Relaxed structures: monolayer SnSe on Cu3Au(111)

The learned potential PET-MAD placed the sheet on the contact. DFT then relaxed the sheet and the contact's outer planes.

The sheet on a slab of the contact (Au35Cu105Se18Sn18), relaxed in r2SCAN+rVV10:
176
Lattice="-8.3263 4.5003 0 -12.4894 -13.5008 0 0 0 28.3513" pbc="T T F"
Au -12.688 -10.501 7.044
Au -15.661 -6 7.044
Au -10.309 -6 7.044
Au -13.282 -1.5 7.044
Au -7.93 -1.5 7.044
Au -2.577 -1.5 7.044
Au -5.551 3 7.044
Cu -15.364 -10.501 7.132
Cu -10.011 -10.501 7.132
Cu -19.527 -8.251 7.132
Cu -16.851 -8.25 7.132
Cu -14.174 -8.25 7.132
Cu -11.498 -8.251 7.132
Cu -8.822 -8.251 7.132
Cu -12.985 -6 7.132
Cu -7.632 -6 7.132
Cu -14.472 -3.75 7.132
Cu -11.796 -3.75 7.132
Cu -9.119 -3.75 7.132
Cu -6.443 -3.75 7.132
Cu -3.767 -3.75 7.132
Cu -10.606 -1.5 7.132
Cu -5.253 -1.5 7.132
Cu -9.417 0.75 7.132
Cu -6.74 0.75 7.132
Cu -4.064 0.75 7.132
Cu -1.388 0.75 7.132
Cu -8.227 3 7.132
Cu -13.976 -11.251 9.222
Cu -11.3 -11.251 9.222
Cu -18.139 -9 9.222
Cu -12.787 -9 9.222
Cu -16.95 -6.75 9.222
Cu -14.274 -6.75 9.222
Cu -11.597 -6.75 9.222
Cu -8.921 -6.75 9.222
Cu -6.245 -6.75 9.222
Cu -15.761 -4.5 9.222
Cu -10.408 -4.5 9.222
Cu -5.055 -4.5 9.222
Cu -11.895 -2.25 9.222
Cu -9.218 -2.25 9.222
Cu -6.542 -2.25 9.222
Cu -3.866 -2.25 9.222
Cu -8.029 0 9.222
Cu -2.676 0 9.222
Cu -9.516 2.25 9.222
Cu -6.839 2.25 9.222
Cu -4.163 2.25 9.222
Au -15.463 -9 9.262
Au -10.111 -9.001 9.262
Au -13.084 -4.5 9.262
Au -7.731 -4.5 9.262
Au -10.705 0 9.262
Au -5.353 0 9.262
Au 0 0 9.262
Cu -12.588 -12.001 11.377
Cu -16.752 -9.75 11.377
Cu -14.075 -9.75 11.377
Cu -11.399 -9.75 11.377
Au -18.238 -7.5 11.365
Cu -15.562 -7.5 11.377
Au -12.886 -7.5 11.365
Cu -10.21 -7.5 11.377
Au -7.533 -7.5 11.365
Cu -17.049 -5.25 11.377
Cu -14.373 -5.25 11.377
Cu -11.696 -5.25 11.377
Cu -9.02 -5.25 11.377
Cu -6.344 -5.25 11.377
Cu -13.183 -3 11.377
Au -10.507 -3 11.365
Cu -7.831 -3 11.377
Au -5.154 -3 11.365
Cu -1.289 -0.75 11.377
Cu -11.994 -0.75 11.377
Cu -9.317 -0.75 11.377
Cu -6.641 -0.75 11.377
Cu -3.965 -0.75 11.377
Cu -10.804 1.5 11.377
Au -8.128 1.5 11.365
Cu -5.452 1.5 11.377
Au -2.775 1.5 11.365
Cu -6.939 3.75 11.377
Cu -15.364 -10.501 13.506
Au -12.688 -10.501 13.515
Cu -10.011 -10.501 13.506
Cu -19.527 -8.251 13.506
Cu -16.851 -8.25 13.506
Cu -14.174 -8.25 13.506
Cu -11.498 -8.251 13.506
Cu -8.822 -8.251 13.506
Au -15.661 -6 13.515
Cu -12.985 -6 13.506
Au -10.309 -6 13.515
Cu -7.632 -6 13.506
Cu -14.472 -3.75 13.506
Cu -11.796 -3.75 13.506
Cu -9.119 -3.75 13.506
Cu -6.443 -3.75 13.506
Cu -3.767 -3.75 13.506
Au -13.282 -1.5 13.515
Cu -10.606 -1.5 13.506
Au -7.93 -1.5 13.515
Cu -5.253 -1.5 13.506
Au -2.577 -1.5 13.515
Cu -9.417 0.75 13.506
Cu -6.74 0.75 13.506
Cu -4.064 0.75 13.506
Cu -1.388 0.75 13.506
Cu -8.227 3 13.506
Au -5.551 3 13.515
Cu -11.286 -11.273 15.603
Cu -14.08 -11.243 15.613
Au -10.193 -8.971 15.635
Cu -18.22 -8.935 15.586
Cu -14.269 -6.768 15.613
Cu -17.072 -6.74 15.609
Cu -11.696 -6.733 15.59
Cu -8.949 -6.749 15.617
Cu -6.334 -6.737 15.612
Cu -10.491 -4.433 15.6
Cu -5.133 -4.441 15.604
Cu -11.895 -2.263 15.586
Cu -6.529 -2.274 15.618
Cu -9.334 -2.241 15.619
Cu -3.982 -2.237 15.585
Au -5.424 0.025 15.637
Cu -2.769 0.059 15.647
Cu -9.528 2.242 15.613
Cu -4.185 2.247 15.604
Cu -6.923 2.268 15.612
Au -15.547 -8.975 15.67
Cu -12.856 -8.953 15.657
Cu -15.848 -4.45 15.689
Au -13.146 -4.478 15.66
Au -7.805 -4.48 15.674
Au -10.797 0.031 15.658
Cu -8.104 0.044 15.691
Au -0.065 0.019 15.671
Sn -5.751 1.89 18.136
Sn -14.076 -11.626 18.221
Sn -18.242 -7.202 18.152
Sn -14.112 -7.117 18.226
Sn -9.913 -7.106 18.158
Sn -9.899 -2.68 18.203
Sn -5.774 -2.665 18.194
Sn -14.085 -2.599 18.193
Sn -9.917 1.883 18.21
Se -12.027 -8.959 18.448
Se -16.153 -4.478 18.42
Se -7.844 0.022 18.409
Se -12.013 0.015 18.54
Se -3.659 0.018 18.49
Se -20.338 -8.985 18.589
Se -16.167 -9.015 18.582
Se -12.003 -4.472 18.563
Se -7.838 -4.513 18.612
Se -18.256 -6.678 20.882
Se -9.924 -6.726 20.934
Se -9.933 -2.187 20.935
Se -5.752 -2.186 20.936
Se -5.762 2.267 20.923
Se -14.094 -11.2 20.976
Se -14.079 -6.697 20.983
Se -14.087 -2.219 20.97
Se -9.912 2.29 20.974
Sn -12.012 -9.354 21.195
Sn -16.166 -4.864 21.174
Sn -7.839 -0.359 21.168
Sn -3.662 -0.365 21.23
Sn -16.187 -9.405 21.303
Sn -11.987 -4.88 21.288
Sn -7.843 -4.917 21.326
Sn -12.019 -0.374 21.269
Sn -7.821 4.098 21.308

The sheet on a slab of the contact (Au42Cu126Se18Sn18), relaxed in r2SCAN+rVV10:
204
Lattice="-8.3263 4.5003 0 -12.4894 -13.5008 0 0 0 30.5143" pbc="T T F"
Cu -12.588 -12.001 7.145
Cu -16.752 -9.75 7.145
Cu -14.075 -9.75 7.145
Cu -11.399 -9.75 7.145
Au -18.238 -7.5 7.061
Cu -15.562 -7.5 7.145
Au -12.886 -7.5 7.061
Cu -10.21 -7.5 7.145
Au -7.533 -7.5 7.061
Cu -17.049 -5.25 7.145
Cu -14.373 -5.25 7.145
Cu -11.696 -5.25 7.145
Cu -9.02 -5.25 7.145
Cu -6.344 -5.25 7.145
Cu -13.183 -3 7.145
Au -10.507 -3 7.061
Cu -7.831 -3 7.145
Au -5.154 -3 7.061
Cu -1.289 -0.75 7.145
Cu -11.994 -0.75 7.145
Cu -9.317 -0.75 7.145
Cu -6.641 -0.75 7.145
Cu -3.965 -0.75 7.145
Cu -10.804 1.5 7.145
Au -8.128 1.5 7.061
Cu -5.452 1.5 7.145
Au -2.775 1.5 7.061
Cu -6.939 3.75 7.145
Cu -15.364 -10.501 9.234
Cu -10.011 -10.501 9.234
Cu -19.527 -8.251 9.234
Cu -16.851 -8.25 9.234
Cu -14.174 -8.25 9.234
Cu -11.498 -8.251 9.234
Cu -8.822 -8.251 9.234
Cu -12.985 -6 9.234
Cu -7.632 -6 9.234
Cu -14.472 -3.75 9.234
Cu -11.796 -3.75 9.234
Cu -9.119 -3.75 9.234
Cu -6.443 -3.75 9.234
Cu -3.767 -3.75 9.234
Cu -10.606 -1.5 9.234
Cu -5.253 -1.5 9.234
Cu -9.417 0.75 9.234
Cu -6.74 0.75 9.234
Cu -4.064 0.75 9.234
Cu -1.388 0.75 9.234
Cu -8.227 3 9.234
Au -12.688 -10.501 9.274
Au -15.661 -6 9.274
Au -10.309 -6 9.274
Au -13.282 -1.5 9.274
Au -7.93 -1.5 9.274
Au -2.577 -1.5 9.274
Au -5.551 3 9.274
Cu -13.976 -11.251 11.387
Cu -11.3 -11.251 11.387
Cu -18.139 -9 11.387
Au -15.463 -9 11.381
Cu -12.787 -9 11.387
Au -10.111 -9.001 11.381
Cu -16.95 -6.75 11.387
Cu -14.274 -6.75 11.387
Cu -11.597 -6.75 11.387
Cu -8.921 -6.75 11.387
Cu -6.245 -6.75 11.387
Cu -15.761 -4.5 11.387
Au -13.084 -4.5 11.381
Cu -10.408 -4.5 11.387
Au -7.731 -4.5 11.381
Cu -5.055 -4.5 11.387
Cu -11.895 -2.25 11.387
Cu -9.218 -2.25 11.387
Cu -6.542 -2.25 11.387
Cu -3.866 -2.25 11.387
Au -10.705 0 11.381
Cu -8.029 0 11.387
Au -5.353 0 11.381
Cu -2.676 0 11.387
Au 0 0 11.381
Cu -9.516 2.25 11.387
Cu -6.839 2.25 11.387
Cu -4.163 2.25 11.387
Cu -12.588 -12.001 13.526
Cu -16.752 -9.75 13.526
Cu -14.075 -9.75 13.526
Cu -11.399 -9.75 13.526
Au -18.238 -7.5 13.524
Cu -15.562 -7.5 13.526
Au -12.886 -7.5 13.524
Cu -10.21 -7.5 13.526
Au -7.533 -7.5 13.524
Cu -17.049 -5.25 13.526
Cu -14.373 -5.25 13.526
Cu -11.696 -5.25 13.526
Cu -9.02 -5.25 13.526
Cu -6.344 -5.25 13.526
Cu -13.183 -3 13.526
Au -10.507 -3 13.524
Cu -7.831 -3 13.526
Au -5.154 -3 13.524
Cu -1.289 -0.75 13.526
Cu -11.994 -0.75 13.526
Cu -9.317 -0.75 13.526
Cu -6.641 -0.75 13.526
Cu -3.965 -0.75 13.526
Cu -10.804 1.5 13.526
Au -8.128 1.5 13.524
Cu -5.452 1.5 13.526
Au -2.775 1.5 13.524
Cu -6.939 3.75 13.526
Cu -15.364 -10.501 15.662
Au -12.688 -10.501 15.665
Cu -10.011 -10.501 15.662
Cu -19.527 -8.251 15.662
Cu -16.851 -8.25 15.662
Cu -14.174 -8.25 15.662
Cu -11.498 -8.251 15.662
Cu -8.822 -8.251 15.662
Au -15.661 -6 15.665
Cu -12.985 -6 15.662
Au -10.309 -6 15.665
Cu -7.632 -6 15.662
Cu -14.472 -3.75 15.662
Cu -11.796 -3.75 15.662
Cu -9.119 -3.75 15.662
Cu -6.443 -3.75 15.662
Cu -3.767 -3.75 15.662
Au -13.282 -1.5 15.665
Cu -10.606 -1.5 15.662
Au -7.93 -1.5 15.665
Cu -5.253 -1.5 15.662
Au -2.577 -1.5 15.665
Cu -9.417 0.75 15.662
Cu -6.74 0.75 15.662
Cu -4.064 0.75 15.662
Cu -1.388 0.75 15.662
Cu -8.227 3 15.662
Au -5.551 3 15.665
Cu -18.213 -8.938 17.74
Cu -11.691 -6.73 17.744
Cu -11.892 -2.262 17.737
Cu -3.977 -2.236 17.737
Cu -11.282 -11.272 17.755
Cu -14.075 -11.241 17.767
Au -15.541 -8.974 17.825
Cu -12.851 -8.952 17.809
Au -10.189 -8.971 17.79
Cu -14.268 -6.765 17.767
Cu -17.067 -6.74 17.764
Cu -8.946 -6.747 17.772
Cu -6.331 -6.735 17.766
Au -13.141 -4.478 17.817
Au -7.8 -4.478 17.829
Cu -15.842 -4.448 17.843
Cu -10.484 -4.434 17.752
Cu -5.129 -4.441 17.756
Cu -6.525 -2.272 17.775
Cu -9.328 -2.239 17.775
Au -10.793 0.032 17.813
Cu -8.1 0.047 17.845
Au -5.419 0.026 17.793
Au -0.061 0.019 17.827
Cu -2.762 0.061 17.792
Cu -9.524 2.242 17.766
Cu -6.918 2.272 17.767
Cu -4.185 2.25 17.758
Sn -18.242 -7.2 20.304
Sn -9.914 -7.094 20.305
Sn -14.082 -2.591 20.341
Sn -5.754 1.891 20.284
Sn -14.077 -11.614 20.373
Sn -14.114 -7.101 20.381
Sn -9.895 -2.67 20.359
Sn -5.774 -2.652 20.354
Sn -9.919 1.899 20.36
Se -12.027 -8.943 20.595
Se -16.151 -4.461 20.574
Se -7.847 0.036 20.563
Se -3.659 0.034 20.648
Se -16.165 -9.002 20.743
Se -11.999 -4.457 20.725
Se -12.011 0.031 20.7
Se -20.336 -8.97 20.753
Se -7.835 -4.502 20.773
Se -18.254 -6.659 23.035
Se -14.091 -11.181 23.125
Se -14.077 -6.682 23.138
Se -9.922 -6.713 23.082
Se -14.084 -2.204 23.115
Se -9.929 -2.171 23.092
Se -5.749 -2.169 23.101
Se -9.91 2.305 23.124
Se -5.761 2.281 23.072
Sn -12.01 -9.334 23.347
Sn -16.166 -4.847 23.333
Sn -7.837 -0.341 23.328
Sn -11.984 -4.865 23.448
Sn -12.016 -0.358 23.428
Sn -3.662 -0.348 23.393
Sn -16.186 -9.388 23.462
Sn -7.84 -4.903 23.484
Sn -7.818 4.111 23.47
